Relaxed point defects in Cu2MgIn2S5 (C2221)

Each is one defect in a periodic cell, named by the atoms that it adds and removes. Nearby atoms may have rearranged, and its site needn't be the most stable one. Unless it was free, the lattice is the bulk crystal's, which may come from another functional.

One S vacancy (Cu16In16Mg8S39), relaxed in r2SCAN+rVV10:
79
Lattice="11.0831 0 0 -5.5416 0 -11.049 8.3124 13.8771 16.5736" pbc="T T T"
S -1.534 0.028 -8.263
S 4.036 0.037 -8.311
Cu -2.831 1.415 -6.916
Cu 2.792 1.379 -6.932
S -1.396 2.742 -5.7
S 4.168 2.746 -5.697
S 1.558 0.013 -5.538
In -0.03 1.344 -4.156
In 5.559 1.386 -4.157
In 2.79 4.133 -4.166
In 8.306 4.108 -4.154
S -1.322 5.499 -2.712
S 4.23 5.519 -2.697
S 6.925 2.75 -2.601
S 1.354 2.778 -2.633
Cu 3.069 1.682 -1.724
Cu 8.354 1.381 -1.403
Cu -0.02 4.149 -1.359
Cu 5.549 4.145 -1.382
Mg 8.31 6.922 -1.374
Mg 2.796 6.966 -1.352
S 9.735 2.724 -0.16
S 4.173 2.762 -0.129
S 1.32 5.516 -0.071
S 7.125 0.001 0
S 6.874 5.482 -0.042
S 4.081 8.432 0.124
S 9.621 8.382 0.075
In 11.222 1.032 1.044
In 5.579 1.36 1.375
In 2.708 4.084 1.399
In 8.365 4.071 1.379
Mg 5.531 6.925 1.385
Mg 11.091 6.954 1.389
Cu 8.298 9.749 1.39
Cu 2.808 9.846 1.486
S 9.693 11.127 2.605
S 1.472 8.391 2.704
S 6.958 8.398 2.703
S 12.383 2.582 2.758
S 4.196 5.47 2.817
S 9.774 5.503 2.826
S 4.075 11.302 2.768
S 6.925 2.753 2.92
Cu 11.109 4.037 4.034
Cu 5.537 4.132 4.14
Mg 2.764 6.919 4.146
Mg 8.317 6.966 4.13
In 5.476 9.79 4.123
In 11.139 9.819 4.149
In 8.348 12.521 4.15
In 2.913 12.852 4.482
S 12.378 5.442 5.408
S 6.864 5.509 5.442
S 4.082 8.365 5.594
S 9.655 8.4 5.569
S 6.944 11.113 5.651
S 12.508 11.164 5.688
Mg 5.553 6.944 6.907
Mg 11.094 6.931 6.869
Cu 8.327 9.738 6.903
Cu 13.828 9.731 6.889
Cu 11.125 12.503 6.932
Cu 5.84 12.196 7.244
S 9.7 11.13 8.128
S 7.004 8.382 8.233
S 12.53 8.362 8.226
S 4.122 11.107 8.155
In 5.556 9.762 9.698
In 11.081 9.762 9.672
In 8.332 12.494 9.681
In 13.822 12.539 9.681
S 15.412 13.869 11.063
S 6.942 11.14 11.228
S 12.455 11.136 11.219
Cu 11.024 12.464 12.436
Cu 16.646 12.505 12.462
S 12.319 13.849 13.785
S 17.891 13.848 13.84
